Relaxed point defects in ReWSi4 (P4/mmm)

Each is one defect in a periodic cell, named by the atoms that it adds and removes. Nearby atoms may have rearranged, and its site needn't be the most stable one. Unless it was free, the lattice is the bulk crystal's, which may come from another functional.

One interstitial H atom (HRe8Si32W8), relaxed in r2SCAN with the lattice free:
49
Lattice="-6.4541 -6.4019 0 -6.4541 6.4018 0 0 6.4018 -7.7546" pbc="T T T"
Si -8.042 1.639 -6.508
Si -4.84 1.579 -6.479
Si -11.295 4.822 -6.479
Si -8.093 4.762 -6.508
Si -4.84 4.799 -6.495
Si -1.588 4.762 -6.508
Si -8.093 8.04 -6.508
Si -4.84 8.004 -6.495
Si -6.46 -0.001 -5.187
Si -9.697 3.202 -5.198
Si -6.438 3.198 -5.198
Si -3.242 3.198 -5.198
Si -9.675 6.401 -5.187
Si -6.486 6.401 -5.22
Si -3.195 6.401 -5.22
Si -6.438 9.604 -5.198
W -4.84 -1.588 -3.893
W -8.068 1.611 -3.904
W -4.84 1.587 -3.893
W -8.067 4.79 -3.904
W -4.84 4.813 -3.916
W -1.613 4.79 -3.904
W -8.067 8.013 -3.904
W -4.84 7.989 -3.916
Si -6.438 -3.203 -2.61
Si -9.675 -0.001 -2.622
Si -6.486 -0.001 -2.589
Si -3.195 -0.001 -2.589
Si -9.697 3.199 -2.61
Si -6.438 3.202 -2.61
Si -3.243 3.202 -2.61
Si -6.46 6.401 -2.622
Si -8.094 -1.639 -1.301
Si -4.84 -1.602 -1.313
Si -11.295 1.579 -1.33
Si -8.094 1.638 -1.301
Si -4.84 1.601 -1.313
Si -1.587 1.638 -1.301
Si -8.041 4.763 -1.301
Si -4.84 4.822 -1.33
Re -6.347 -3.245 -0.027
Re -3.334 -3.245 -0.027
Re -12.846 -0.001 -0.027
Re -9.743 -0.001 -0.027
Re -6.688 -0.001 -0.027
H -4.84 -0.001 -0.026
Re -2.993 -0.001 -0.027
Re -6.347 3.243 -0.027
Re -3.334 3.243 -0.027
